Relaxed surfaces of ScAlZn11 (Imm2)

Miller indices refer to the conventional cell with roughly a = 8.7 Å, b = 5.2 Å, c = 8.7 Å. A slab's termination, or an adsorbate's site, needn't be the most stable one. Unless it was free, the lattice is the bulk crystal's, which may come from another functional.

A (110) slab (3 Al, 3 Sc and 33 Zn atoms), relaxed in r2SCAN with the first 15 atoms held:
39
Lattice="6.6423 0 0 1.0159 6.5642 0 0 0 27.8784" pbc="T T F"
Zn 3.494 3.002 11.596
Zn 0.011 0.019 11.866
Zn 4.167 0.74 12.514
Zn 5.911 2.592 12.522
Zn 1.366 4.032 12.53
Zn 3.463 5.447 12.522
Zn 1.698 1.464 13.178
Zn 5.875 5.044 13.448
Al 5.699 0.836 14.73
Sc 3.704 3.163 14.73
Zn 7.02 3.185 14.733
Zn 1.74 5.455 14.73
Zn 4.191 6.454 14.727
Zn 1.514 1.305 16.012
Zn 5.69 4.886 16.282
Zn 1.816 1.555 7.853
Zn 4.22 0.604 8.126
Zn 6.026 2.516 8.115
Zn 1.23 4.105 8.138
Zn 3.389 5.592 8.111
Zn 6.625 0.005 8.715
Zn 3.647 3.145 8.713
Zn 5.135 1.512 10.305
Sc 5.665 4.846 10.262
Zn 2.282 4.882 10.312
Zn 2.638 0.529 10.404
Al 0.962 2.487 10.382
Zn 3.256 5.593 16.943
Zn 3.956 0.96 16.952
Zn 6.04 2.379 16.973
Zn 1.551 3.766 16.952
Zn 7.447 6.375 17.346
Zn 3.92 3.352 17.999
Sc 1.679 1.437 18.91
Zn 6.539 3.829 19.127
Al 4.784 5.83 19.116
Zn 5.11 1.638 19.353
Zn 2.386 4.738 19.356
Zn 7.203 6.146 19.983

A (110) slab (3 Al, 3 Sc and 33 Zn atoms), relaxed in r2SCAN with the first 13 atoms held:
39
Lattice="6.6423 0 0 1.0159 6.5642 0 0 0 26.8699" pbc="T T F"
Al 5.699 0.836 11.87
Sc 3.704 3.163 11.87
Zn 7.02 3.185 11.873
Zn 1.74 5.455 11.87
Zn 4.191 6.454 11.866
Zn 1.514 1.305 13.152
Zn 5.69 4.886 13.422
Zn 3.931 0.895 14.078
Zn 6.028 2.335 14.085
Zn 1.483 3.75 14.078
Zn 3.203 5.607 14.07
Zn 7.376 6.331 14.733
Zn 3.895 3.346 15.004
Zn 5.097 1.476 7.298
Zn 2.267 4.838 7.3
Zn 2.625 0.484 7.53
Al 0.901 2.503 7.505
Sc 5.652 4.843 7.735
Zn 3.455 2.962 8.563
Zn 0.071 0.059 8.734
Zn 4.204 0.711 9.65
Zn 5.845 2.605 9.672
Zn 1.342 4.065 9.66
Zn 3.458 5.382 9.667
Zn 1.718 1.484 10.214
Zn 5.894 5.063 10.65
Sc 1.745 1.485 16.132
Zn 6.471 3.8 16.193
Al 4.785 5.765 16.201
Zn 5.138 1.49 16.324
Zn 2.222 4.849 16.319
Zn 3.686 3.161 17.941
Zn 7.494 6.426 18.068
Zn 4.092 0.701 18.563
Zn 6.074 2.326 18.567
Zn 1.318 3.935 18.56
Zn 3.226 5.647 18.555
Zn 5.596 4.78 18.68
Zn 1.77 1.517 19.006

A (011) slab (3 Al, 3 Sc and 33 Zn atoms), relaxed in r2SCAN with the first 15 atoms held:
39
Lattice="6.6423 0 0 -0.9642 6.572 0 0 0 27.8448" pbc="T T F"
Zn 0.724 5.114 11.573
Zn 4.895 1.51 11.861
Zn 3.151 0.133 13.1
Zn 0.682 1.115 13.105
Sc 2.688 3.416 13.113
Zn 6.004 3.435 13.1
Zn 4.674 5.736 13.105
Zn 0.467 5.335 14.353
Al 4.683 1.693 14.677
Zn 2.159 0.99 15.31
Zn 0.498 2.902 15.311
Zn 5.012 4.292 15.31
Zn 2.879 5.658 15.311
Zn 6.35 0.252 15.984
Zn 2.915 3.221 16.272
Zn -0.745 6.383 7.782
Zn 1.248 1.86 8.498
Zn 4.019 5.067 8.498
Zn -0.134 4.093 8.739
Zn 1.609 6.11 8.739
Sc 4.703 1.676 8.933
Zn 2.449 3.623 9.764
Al 6.612 0.027 10.432
Zn 2.454 1.25 10.886
Zn 0.351 2.626 10.879
Zn 4.797 3.962 10.886
Zn 3.131 5.843 10.879
Zn 3.727 0.801 17.432
Zn 5.427 2.768 17.432
Zn 1.186 1.753 17.512
Zn 4.116 5.144 17.512
Sc 0.728 5.11 17.575
Zn 6.374 0.232 19.127
Al 2.732 3.378 19.104
Zn 2.119 0.827 19.706
Zn 0.317 2.732 19.721
Zn 5.167 4.355 19.706
Zn 3.021 5.861 19.721
Zn 4.567 1.793 19.95

A (100) slab (3 Al, 3 Sc and 33 Zn atoms), relaxed in r2SCAN with the first 13 atoms held:
39
Lattice="5.1287 0 0 0 8.6456 0 0 0 26.6382" pbc="T T F"
Zn 2.564 4.316 11.793
Zn 2.564 8.64 12.324
Zn 1.285 2.15 12.685
Zn 3.844 2.15 12.685
Zn 1.28 6.473 12.664
Zn 3.849 6.473 12.664
Zn 0 4.317 13.024
Zn 0 8.639 13.556
Zn 2.564 1.313 14.846
Zn 0 2.441 14.846
Sc 2.564 4.332 14.846
Zn 0 6.201 14.846
Al 2.564 7.397 14.846
Zn 0 8.64 7.747
Zn 0 4.331 8.118
Zn 1.268 2.152 8.196
Zn 3.861 2.152 8.196
Zn 1.266 6.487 8.194
Zn 3.863 6.487 8.194
Zn 2.564 8.641 8.531
Zn 2.564 4.323 8.93
Zn 2.564 6.777 10.438
Zn 2.564 1.857 10.452
Al 0 3.042 10.5
Zn 0 5.653 10.502
Sc 0 0.009 10.675
Zn 0 8.643 16.085
Zn 0 4.319 16.681
Zn 1.289 2.187 17.081
Zn 3.839 2.187 17.081
Zn 1.29 6.46 17.099
Zn 3.838 6.46 17.099
Zn 2.564 0.005 17.272
Zn 2.564 4.328 18.074
Sc 0 0.001 18.946
Zn 0 5.656 19.327
Zn 2.564 1.63 19.37
Al 0 3.017 19.351
Zn 2.564 7.003 19.377

A (001) slab (6 Al, 6 Sc and 66 Zn atoms), relaxed in r2SCAN with the first 28 atoms held:
78
Lattice="8.6852 0 0 0 10.2575 0 0 0 27.8684" pbc="T T F"
Zn 4.343 2.564 11.773
Zn 4.343 7.693 11.773
Zn 0 2.564 12.338
Zn 0 7.693 12.338
Zn 2.182 1.285 12.61
Zn 6.503 1.285 12.61
Zn 2.182 3.844 12.61
Zn 6.503 3.844 12.61
Zn 2.182 6.413 12.61
Zn 6.503 6.413 12.61
Zn 2.182 8.973 12.61
Zn 6.503 8.973 12.61
Zn 4.343 0 12.9
Zn 4.343 5.129 12.9
Al 0 0 13.534
Al 0 5.129 13.534
Zn 2.521 0 14.776
Zn 6.164 0 14.776
Zn 1.29 2.564 14.775
Sc 4.343 2.564 14.791
Zn 7.396 2.564 14.775
Zn 2.521 5.129 14.776
Zn 6.164 5.129 14.776
Zn 1.29 7.693 14.775
Sc 4.343 7.693 14.791
Zn 7.396 7.693 14.775
Zn 0 0 16.096
Zn 0 5.129 16.096
Zn 0 10.251 7.736
Zn 2.159 1.266 8.143
Zn 6.526 1.266 8.143
Zn 4.343 5.125 8.079
Zn 2.161 8.981 8.128
Zn 6.524 8.981 8.128
Zn 4.343 10.255 8.112
Zn 2.078 3.894 8.231
Zn 6.607 3.894 8.231
Zn 2.079 6.362 8.222
Zn 6.606 6.362 8.222
Zn 0 2.519 8.57
Zn 0 7.733 8.554
Al 4.343 2.567 8.935
Al 4.343 7.682 8.941
Zn 1.856 2.529 10.418
Zn 6.829 2.529 10.418
Sc 0 5.13 10.42
Zn 1.855 7.726 10.413
Zn 6.83 7.726 10.413
Zn 3.032 5.139 10.464
Zn 5.653 5.139 10.464
Zn 3.025 10.251 10.452
Zn 5.661 10.251 10.452
Sc 0 10.25 10.656
Zn 4.343 0.105 16.642
Zn 4.343 5.022 16.573
Zn 2.129 6.442 16.908
Zn 6.556 6.442 16.908
Zn 2.178 1.312 16.983
Zn 6.507 1.312 16.983
Zn 2.143 3.837 16.956
Zn 6.542 3.837 16.956
Zn 0 2.559 17.131
Zn 2.28 8.994 17.148
Zn 6.405 8.994 17.148
Zn 0 7.809 17.478
Al 4.343 2.717 18.193
Al 4.343 7.032 18.181
Sc 0 0.132 18.927
Sc 0 5.189 18.898
Zn 2.929 4.95 19.24
Zn 5.756 4.95 19.24
Zn 1.477 2.705 19.334
Zn 7.208 2.705 19.334
Zn 1.944 7.517 19.327
Zn 6.741 7.517 19.327
Zn 2.942 0.645 19.399
Zn 5.743 0.645 19.399
Zn 4.343 8.934 19.711

A (010) slab (4 Al, 4 Sc and 44 Zn atoms), relaxed in r2SCAN:
52
Lattice="8.6456 0 0 0 8.6852 0 0 0 25.1625" pbc="T T F"
Zn 1.832 1.848 7.683
Zn 6.824 6.769 7.688
Zn 6.205 4.365 8.641
Zn 4.345 6.175 8.647
Zn 4.304 2.474 8.661
Zn 8.636 3.065 8.741
Zn 2.454 4.295 8.681
Zn 3.028 8.655 8.704
Al 5.574 8.659 8.745
Zn 0.015 5.578 8.785
Sc 8.641 8.671 8.916
Zn 6.509 2.168 9.787
Zn 2.154 6.529 9.78
Zn 2.334 2.283 10.221
Zn 6.326 6.361 10.227
Zn 1.91 0.004 11.224
Zn 0.018 1.861 11.221
Zn 8.633 6.809 11.234
Zn 6.746 8.674 11.238
Al 1.268 4.342 11.31
Zn 7.333 4.337 11.326
Zn 4.315 7.398 11.327
Zn 4.336 1.287 11.381
Sc 4.317 4.34 11.459
Zn 6.444 2.232 12.421
Zn 2.218 6.477 12.429
Zn 2.121 2.111 12.742
Zn 6.54 6.551 12.734
Sc 8.639 0.003 13.703
Zn 3.01 0.006 13.836
Zn 0.013 3.055 13.781
Zn 8.638 5.63 13.836
Al 5.59 0.001 13.853
Zn 4.341 2.481 13.942
Zn 6.233 4.338 13.939
Zn 2.424 4.354 13.925
Zn 4.311 6.219 13.929
Zn 6.657 2.059 14.942
Zn 2.003 6.667 14.935
Zn 2.186 2.175 15.375
Zn 6.477 6.499 15.382
Sc 4.319 4.357 16.246
Zn 4.313 1.277 16.422
Al 1.251 4.368 16.417
Zn 4.337 7.45 16.377
Zn 6.776 0.048 16.481
Zn 8.627 1.869 16.501
Zn 7.351 4.373 16.458
Zn 0.022 6.853 16.515
Zn 1.882 8.663 16.521
Zn 6.155 2.495 17.479
Zn 2.501 6.259 17.475
